Relaxed structures: amorphous Si57Al27Y16 oxynitride with 55% N

A learned potential made each cell by melting and quenching, and DFT then relaxed it at 0 K.

A cell of the glass, with its volume free (Al11N32O27Si24Y7), relaxed in r2SCAN+rVV10:
101
Lattice="10.4916 0 0 0 10.4916 0 0 0 10.4916" pbc="T T T"
N 8.509 9.533 0.079
Si 0.257 2.988 0.231
Y 3.158 3.965 0.244
N 6.285 7.635 0.231
O 1.59 0.273 0.338
Al 9.747 8.281 0.458
O 7.424 4.272 0.646
O 9.741 1.783 0.739
Si 4.444 0.453 0.801
N 6.068 10.478 0.98
O 1.317 3.234 1.397
O 8.346 6.326 1.448
N 2.538 7.323 1.505
Si 6.778 7.076 1.726
Si 1.849 0.38 1.97
Si 7.228 3.748 2.143
N 3.504 0.763 2.169
O 9.909 8.017 2.205
Al 9.362 1.32 2.413
N 3.103 4.681 2.442
Si 2.002 5.996 2.484
N 7.741 2.201 2.621
N 5.571 3.439 2.609
N 0.393 5.418 2.643
Al 6.903 10.217 2.592
N 5.608 6.277 2.749
Si 9.617 6.469 2.825
N 7.072 8.349 2.896
N 1.669 9.433 2.901
N 0.674 1.179 3.045
Si 2.796 8.154 3.015
Si 4.666 4.835 3.112
O 8.643 10.353 3.057
O 7.803 4.763 3.308
N 4.324 8.701 3.482
Si 6.301 2.162 3.597
Y 1.193 3.377 3.642
Al 4.105 0.002 3.731
Si 5.659 7.739 3.715
Al 9.01 8.765 3.722
N 5.869 0.574 3.981
N 2.399 6.799 4.006
Si 1.252 10.463 4.247
N 9.158 7.005 4.368
N 9.437 3.495 4.808
N 2.742 0.205 4.941
Si 7.866 4.154 4.857
N 4.428 4.845 4.862
O 10.483 9.668 4.987
N 6.559 2.951 5.15
Si 3.037 5.862 5.276
O 6.074 7.635 5.309
O 1.832 4.75 5.625
O 0.917 2.043 5.684
O 8.177 9.141 5.692
Al 7.921 7.276 5.795
Si 5.087 3.601 5.874
N 7.627 5.387 6.002
Y 10.242 5.591 6.007
O 3.957 2.434 6.129
Si 9.862 2.445 6.089
Y 6.749 0.575 6.282
Si 9.545 9.909 6.364
Al 3.464 0.604 6.469
N 9.006 1.025 6.52
N 3.379 6.827 6.622
Al 4.945 7.841 6.726
O 4.732 9.689 6.813
O 9.146 7.08 7.188
O 5.632 4.164 7.343
Y 1.943 3.091 7.368
N 10.08 3.613 7.354
Si 6.774 5.446 7.487
N 10.105 9.344 7.827
O 5.667 1.425 7.919
O 0.987 6.747 7.875
N 5.968 6.856 7.883
N 2.872 0.63 8.137
Si 2.602 6.394 8.057
Si 10.19 7.719 8.37
Al 4.722 0.006 8.586
O 2.621 4.845 8.552
Si 9.052 3.712 8.661
N 7.783 4.916 8.781
O 8.228 2.319 8.949
O 6.266 9.651 8.901
Y 9.523 0.52 9.278
O 3.394 7.255 9.254
N 1.236 2.403 9.43
Y 6.11 3.031 9.362
Si 2.431 1.201 9.637
Al 5.232 6.643 9.571
O 9.33 6.931 9.761
O 0.761 8.347 9.943
N 9.85 4.301 10.111
O 4.983 4.954 10.071
N 4.017 1.806 10.248
Si 8.552 5.436 10.327
O 3.821 9.664 10.284
Al 2.51 8.315 10.449
Si 6.835 9.296 10.378

A cell of the glass, with its volume free (Al11N31O25Si23Y6), relaxed in r2SCAN+rVV10:
96
Lattice="10.4536 0 0 0 10.4536 0 0 0 10.4536" pbc="T T T"
O 5.604 1.459 0.053
Si 5.897 8.44 0.131
O 4.782 7.233 0.173
Al 1.186 9.335 0.254
N 2.643 2.958 0.413
Si 8.963 3.211 0.506
O 1.124 5.564 0.468
Si 3.796 4.163 0.561
N 2.069 0.381 0.928
N 9.814 9.191 0.933
Al 8.147 6.365 1.094
N 5.291 3.801 1.334
O 9.817 2.066 1.415
N 8.375 4.47 1.431
O 3.586 5.506 1.511
N 1.803 8.151 1.486
Si 2.75 1.765 1.632
Si 5.659 2.154 1.56
Al 2.07 6.379 1.649
N 5.833 9.235 1.609
Y 3.598 9.524 2.179
O 7.053 1.808 2.271
O 6.456 6.567 2.27
Y 8.205 0.067 2.378
N 4.323 1.421 2.356
Al 5.205 5.278 2.44
Al 0.101 8.086 2.368
N 9.36 6.642 2.637
Si 9.137 4.875 2.9
Si 6.093 8.118 2.906
Al 0.31 2.304 3.1
N 2.103 2.008 3.229
N 0.144 4.106 3.313
N 1.941 6.391 3.491
N 4.552 8.045 3.671
N 7.356 8.797 3.817
O 9.939 0.946 3.945
Si 3.587 1.556 3.963
O 10.311 8.847 3.989
N 4.382 5.377 4.071
Si 3.469 6.828 4.182
N 8.215 5.003 4.324
Si 1.089 5.157 4.286
O 3.611 10.436 4.409
Al 9.014 6.722 4.569
Si 10.221 10.136 4.997
N 4.332 2.613 5.146
O 2.132 4.183 5.132
Si 3.766 4.275 5.128
N 0.155 6.03 5.487
Si 7.453 8.873 5.506
Al 4.226 9.113 5.475
O 3.149 7.602 5.628
Si 7.722 4.19 5.688
N 7.373 2.43 5.82
N 6.094 4.544 5.967
O 8.156 7.428 5.996
N 8.729 10.011 5.975
Si 5.737 2.821 6.191
N 5.96 9.15 6.289
N 0.901 10.087 6.313
O 3.743 4.977 6.712
Al 7.875 0.988 6.767
Si 10.28 5.052 6.836
O 0.333 3.469 6.972
N 8.601 4.658 7.171
Y 1.657 7.628 7.214
N 3.7 9.988 7.185
Si 5.296 4.854 7.382
Si 2.139 0.099 7.545
Si 5.358 9.926 7.724
Al 9.996 10.057 7.671
O 5.121 3.188 7.753
O 9.317 1.317 7.899
N 6.509 0.767 7.993
O 2.121 1.674 8.022
Y 2.368 3.789 7.972
Al 9.329 3.105 8.086
N 0.676 5.746 8.165
Y 7.871 6.796 8.202
N 5.739 6.107 8.358
O 3.142 7.267 8.585
O 8.992 8.871 8.583
N 1.105 9.809 8.832
Si 4.345 6.496 9.249
O 5.481 9.177 9.187
O 3.754 4.919 9.52
Si 6.898 1.213 9.59
N 10.134 3.625 9.694
Si 0.107 5.324 9.737
O 7.891 2.56 9.785
Y 0.933 1.594 9.958
O 9.172 6.153 9.957
Si 8.627 9.037 10.194
O 7.85 0.064 10.347
N 7.466 7.789 10.421

A cell of the glass, with its volume free (Al12N33O27Si24Y7), relaxed in r2SCAN+rVV10:
103
Lattice="10.7295 0 0 0 10.7295 0 0 0 10.7295" pbc="T T T"
Si 3.912 1.345 0.127
Al 8.166 6.207 0.069
O 7.03 4.608 0.293
Si 4.678 9.261 0.317
Y 0.573 8.415 0.417
N 1.848 6.21 0.649
N 3.837 2.899 0.753
N 8.918 2.586 0.873
Si 3.452 6.793 1.063
N 3.254 8.525 1.108
O 5.994 8.7 1.095
N 4.437 0.059 1.171
Al 0.337 5.382 1.179
Si 7.653 3.552 1.419
O 7.729 6.708 1.792
O 8.287 10.348 1.807
N 4.742 6.285 2.045
O 0.454 3.913 2.071
O 10.271 6.626 2.132
Al 6.201 7.448 2.28
Si 3.299 9.827 2.293
N 6.765 2.555 2.395
Al 3.428 3.269 2.433
O 8.617 4.488 2.509
Al 9.828 2.84 2.584
N 1.712 10.193 2.672
Y 6.275 0.103 2.808
N 10.369 1.062 2.758
Si 8.891 6.117 2.849
O 2.702 4.927 2.971
Si 9.268 10.541 3.109
Si 1.209 0.945 3.447
N 2.279 2.277 3.505
Si 4.241 5.47 3.473
O 9.983 9.113 3.609
N 4.703 3.82 3.679
Al 1.263 3.954 3.67
N 4.258 9.753 3.654
O 6.463 8.438 3.801
Si 6.204 3.051 3.903
Al 0.944 9.305 4.157
N 8.595 6.416 4.419
N 8.4 0.212 4.513
N 10.307 3.055 4.451
Si 4.878 8.469 4.488
N 5.954 1.476 4.606
N 4.59 6.703 4.579
O 1.8 7.87 4.559
N 0.865 5.22 4.903
N 0.834 0.327 5.127
Al 9.828 1.407 5.19
N 6.814 4.032 5.245
Y 3.806 1.914 5.283
Si 7.944 5.364 5.546
Si 1.449 6.634 5.547
Y 8.363 8.558 5.602
Si 7.247 0.948 5.749
Si 10.569 4.167 5.749
O 4.982 8.634 6.131
Al 5.279 6.906 6.222
N 8.528 1.874 6.465
O 2.736 6.298 6.542
N 7.103 6.574 6.492
O 0.235 7.163 6.48
O 6.961 10.229 6.491
N 9.139 4.622 6.602
O 3.42 0.347 6.676
Si 5.902 3.479 6.684
N 4.234 3.806 6.718
Al 1.684 0.112 6.832
O 0.725 3.414 6.885
O 5.99 1.863 6.985
Si 3.503 5.15 7.396
Si 8.459 3.259 7.458
O 1.047 9.412 7.479
Si 0.213 8.079 7.835
Y 5.244 10.58 7.831
N 4.951 6.182 7.902
N 9.247 8.377 7.858
N 6.867 4.14 7.985
Si 6.755 5.857 7.972
O 1.436 1.298 8.169
Al 1.419 3.203 8.423
N 2.561 4.706 8.761
O 8.943 2.794 8.92
N 1.072 7.361 9.17
Si 8.26 8.412 9.194
N 6.976 6.937 9.345
Si 5.095 7.304 9.279
N 4.775 8.942 9.388
O 7.527 9.833 9.454
O 4.905 1.528 9.557
Si 2.201 6.185 9.663
Si 1.087 1.111 9.805
Y 4.962 3.927 9.973
N 0.734 2.747 10.057
N 3.985 6.411 10.195
O 0.037 10.63 10.232
Al 9.823 3.425 10.277
O 2.493 0.63 10.437
O 9.089 7.848 10.526
Y 8.705 0.557 10.572
O 9.732 5.183 10.649

A cell of the glass, with its volume free (Al11N31O25Si23Y6), relaxed in r2SCAN+rVV10:
96
Lattice="10.5051 0 0 0 10.5051 0 0 0 10.5051" pbc="T T T"
Al 1.478 7.639 0.241
N 8.261 9.41 0.16
N 5.82 8.931 0.263
Al 3.097 1.426 0.358
Si 7.279 2.668 0.451
O 8.887 2.908 0.461
Si 7.259 7.936 0.545
Si 1.929 4.928 0.734
Al 4.165 9.568 0.672
N 7.04 1.035 0.903
O 0.772 3.66 0.877
N 4.405 0.78 1.375
N 2.511 8.879 1.384
Si 1.249 10.184 1.362
O 3.209 4.152 1.496
N 1.512 6.337 1.523
N 1.862 1.232 1.745
N 6.26 3.251 1.747
Si 5.785 1.489 1.999
Al 8.617 9.519 2.099
N 7.919 7.745 2.189
N 10.429 9.822 2.324
Al 0.971 2.639 2.483
Al 2.681 7.687 2.919
Y 10.25 6.139 3.009
Al 6.988 4.097 3.216
O 8.882 4.334 3.248
Al 3.204 4.424 3.258
O 3.649 6.132 3.404
N 10.172 1.943 3.493
N 5.71 0.98 3.58
N 6.384 5.792 3.639
Si 10.058 0.261 3.727
N 1.493 3.992 3.721
Si 7.35 7.205 3.749
N 8.384 10.462 3.685
Y 3.559 0.379 3.756
O 1.123 7.645 3.836
N 3.679 8.749 4.029
Si 9.235 3.064 4.272
Si 7.154 0.887 4.379
N 7.577 2.639 4.544
N 4.556 3.998 4.516
Si 4.926 5.742 4.519
O 6.581 8.434 4.489
O 8.705 6.725 4.606
O 0.518 10.384 5.028
Si 1.172 4.287 5.415
Si 1.069 7.461 5.465
O 3.285 1.64 5.63
N 0.52 5.852 5.587
Si 3.902 8.13 5.59
N 9.933 3.629 5.827
O 6.919 0.257 5.871
Si 4.014 3.078 5.881
N 4.73 6.588 5.952
O 10.277 8.376 6.029
Si 6.448 9.191 5.961
Al 6.934 3.36 6.105
Al 9.197 5.618 6.091
N 2.405 7.828 6.342
O 7.529 4.952 6.377
O 4.869 9.221 6.398
N 2.517 3.956 6.51
Si 0.238 10.156 6.682
O 10.485 1.316 6.866
N 5.414 2.784 6.967
N 7.38 8.297 6.987
Si 9.015 8.208 7.193
Si 9.63 2.625 7.285
O 7.968 2.388 7.35
O 1.746 10.24 7.538
Y 2.927 6.094 7.713
Y 2.038 2.104 7.814
Y 6.532 6.39 7.771
N 9.246 6.579 7.769
N 9.638 9.618 7.91
Si 6.436 2.074 8.226
N 10.481 3.082 8.653
O 6.508 0.518 8.798
O 4.755 5.77 8.796
Si 2.068 9.621 9.038
O 2.275 8 9.168
N 6.532 3.131 9.516
Si 9.159 6.515 9.475
O 3.229 2.575 9.58
O 2.319 5.155 9.713
Al 9.777 9.424 9.683
O 3.376 10.39 9.674
N 7.548 6.716 9.943
O 10.237 7.673 10.098
Si 10.069 3.645 10.16
Y 4.669 4.208 10.186
O 9.788 5.222 10.201
N 0.862 10.136 10.16
Si 6.81 10.297 10.277

A cell of the glass, with its volume free (Al11N32O27Si24Y7), relaxed in r2SCAN+rVV10:
101
Lattice="10.5214 0 0 0 10.5214 0 0 0 10.5214" pbc="T T T"
Al 3.791 3.768 0.015
Si 6.004 9.149 0.115
N 7.671 9.449 0.129
Si 1.379 2.387 0.222
N 1.11 6.117 0.151
O 7.531 1.668 0.316
Si 5.912 1.76 0.342
Y 9.103 3.249 0.469
N 6.975 4.559 0.676
N 0.544 9.739 0.697
O 0.077 1.749 0.976
Si 7.934 6.064 1.029
O 5.07 8.302 1.129
N 2.535 3.09 1.213
O 4.42 5.048 1.179
O 9.339 5.166 1.474
Si 0.167 6.235 1.53
N 9.476 7.535 1.522
Y 8.956 0.278 1.554
N 5.192 2.464 1.759
Si 5.701 4.107 1.789
O 2.62 8.425 1.865
O 7.006 6.698 2.223
Si 1.474 9.581 2.208
Al 3.37 1.995 2.46
O 8.583 2.416 2.472
Al 4.229 8.712 2.61
N 2.5 0.357 2.905
Y 3.012 5.078 3
N 1.051 6.069 2.981
Si 9.469 8.172 3.112
O 5.757 4.753 3.288
O 5.303 9.923 3.276
N 0.332 9.114 3.431
O 8.295 9.282 3.413
Si 6.007 6.402 3.489
N 4.435 7.08 3.56
O 3.219 3.122 3.866
Si 8.213 2.321 4.004
O 9.431 6.83 4.165
N 6.592 1.718 4.409
Si 2.788 0.057 4.638
Si 5.648 0.271 4.599
Si 0.689 6.276 4.627
O 9.139 1.169 4.673
N 7.937 3.805 4.892
N 6.877 6.714 4.887
N 2.718 8.895 4.89
Al 8.318 5.602 5.002
Al 8.398 10.143 5.015
Si 3.625 7.49 5.065
N 4.166 0.888 5.178
O 0.101 4.815 5.23
Al 0.78 9.228 5.296
Al 3.78 2.637 5.44
N 2.538 6.132 5.446
O 1.478 0.438 5.634
Si 6.599 2.979 5.57
N 6.641 9.742 5.652
O 5.185 3.676 5.922
N 0.469 7.432 6.033
Si 6.421 7.971 5.954
N 4.796 7.629 6.329
N 9.564 9.472 6.275
O 2.79 3.133 6.786
Si 10.179 4.754 6.807
O 8.89 5.787 6.755
O 7.074 2.231 7.005
Si 1.698 6.718 6.987
Al 9.269 7.662 6.989
O 9.77 3.178 7.108
Y 3.977 5.081 7.35
N 7.403 7.834 7.379
Y 1.273 1.944 7.6
Si 8.474 2.404 7.83
N 0.855 5.404 7.789
Al 4.122 8.502 7.826
O 4.386 10.285 7.819
Si 9.791 10.021 7.865
N 2.779 7.306 8.083
Y 6.664 10.248 8.078
N 8.918 0.868 8.292
O 0.833 10.24 8.321
O 6.07 5.456 8.585
O 9.616 8.539 8.663
Si 6.779 7.032 8.785
O 8.006 3.574 8.93
N 5.532 8.19 9.169
N 3.069 4.871 9.327
Al 3.813 0.291 9.396
Si 1.359 4.951 9.425
Si 6.547 4.154 9.545
N 0.601 3.422 9.609
N 2.229 1.215 9.732
N 5.336 2.978 9.669
O 2.869 9.31 9.764
Si 1.462 10.157 9.893
N 7.972 6.706 9.961
Al 8.986 8.221 10.35
N 5.332 0.237 10.358
Y 3.22 7.137 10.416

A cell of the glass, with its volume free (Al11N32O25Si23Y7), relaxed in r2SCAN+rVV10:
98
Lattice="10.4541 0 0 0 10.4541 0 0 0 10.4541" pbc="T T T"
Al 0.062 5.373 0.234
O 1.149 6.775 0.241
N 1.44 9.611 0.259
N 8.113 3.286 0.442
O 5.191 3.182 0.526
N 6.871 7.646 0.821
Si 4.145 1.978 0.858
O 2.544 2.441 0.917
Al 8.668 7.334 0.954
Si 9.499 2.721 1.227
N 0.511 3.675 1.184
N 4.12 6.807 1.406
N 9.43 8.857 1.473
Y 6.7 4.514 1.57
O 9.55 5.97 1.714
Y 7.021 1.065 1.878
Al 0.738 9.125 1.907
Si 5.705 7.372 2.011
O 4.574 1.386 2.342
N 9.285 1.411 2.252
Si 1.8 3.352 2.323
Si 3.453 7.468 2.884
N 1.967 8.211 2.9
N 3.499 3.737 2.955
O 6.456 6.213 2.976
O 8.975 4.124 3.151
N 6.433 3.003 3.277
N 1.187 4.782 3.319
Si 10.004 5.415 3.25
N 4.931 8.283 3.269
O 1.411 1.956 3.361
Si 4.792 2.602 3.468
Si 10.254 1.205 3.605
O 6.986 10.222 3.561
Y 8.626 8.827 3.656
N 0.281 9.996 3.708
Si 2.714 4.863 3.978
Al 8.017 3.205 4.343
N 9.678 6.718 4.273
Si 1.601 9.059 4.338
N 3.406 6.346 4.391
O 2.882 10.049 4.623
Al 2.483 1.306 4.755
Y 5.226 9.819 4.828
N 4.313 1.806 4.927
N 9.452 1.959 4.891
Y 5.776 6.323 5.079
O 7.634 4.805 5.272
O 2.784 3.927 5.358
O 6.892 8.112 5.553
Si 10.238 7.265 5.747
N 1.38 7.938 5.661
O 7.151 2.5 6.017
Si 2.81 7.019 5.976
O 9.315 8.691 6.016
N 1.353 1.293 6.244
Al 4.32 3.147 6.153
Si 10.271 2.079 6.382
N 4.142 7.921 6.504
O 7.244 10.337 6.534
N 0.339 3.773 6.601
Si 7.085 4.107 6.627
N 5.437 4.465 6.68
Si 7.811 8.802 6.697
Si 1.997 4.13 6.817
O 2.337 5.738 6.952
Si 7.555 1.372 7.157
N 9.91 6.387 7.207
Si 2.392 1.307 7.589
N 3.107 2.957 7.575
N 9.148 1.601 7.716
Si 9.82 4.729 7.657
N 8.171 4.233 7.905
N 3.168 10.284 7.935
Si 3.903 8.74 7.988
O 6.331 1.583 8.231
N 7.925 8.214 8.29
Si 9.383 7.352 8.494
O 5.432 9.075 8.712
O 0.149 8.422 8.843
Y 4.82 4.135 8.946
O 1.692 1.468 9.081
Al 8.869 2.991 9.196
N 0.046 4.232 9.171
N 3.059 7.834 9.237
Al 5.831 0.29 9.364
N 5.372 6.206 9.421
Al 6.429 7.68 9.439
Al 2.714 0.094 9.798
O 3.084 5.013 9.888
O 9.12 6.501 9.857
Si 1.488 8.107 9.869
Al 1.122 2.877 10.03
Y 9.469 10.2 10.027
Si 3.828 6.453 10.145
O 7.308 0.161 10.317
N 4.338 0.71 10.292
O 10.031 1.843 10.253
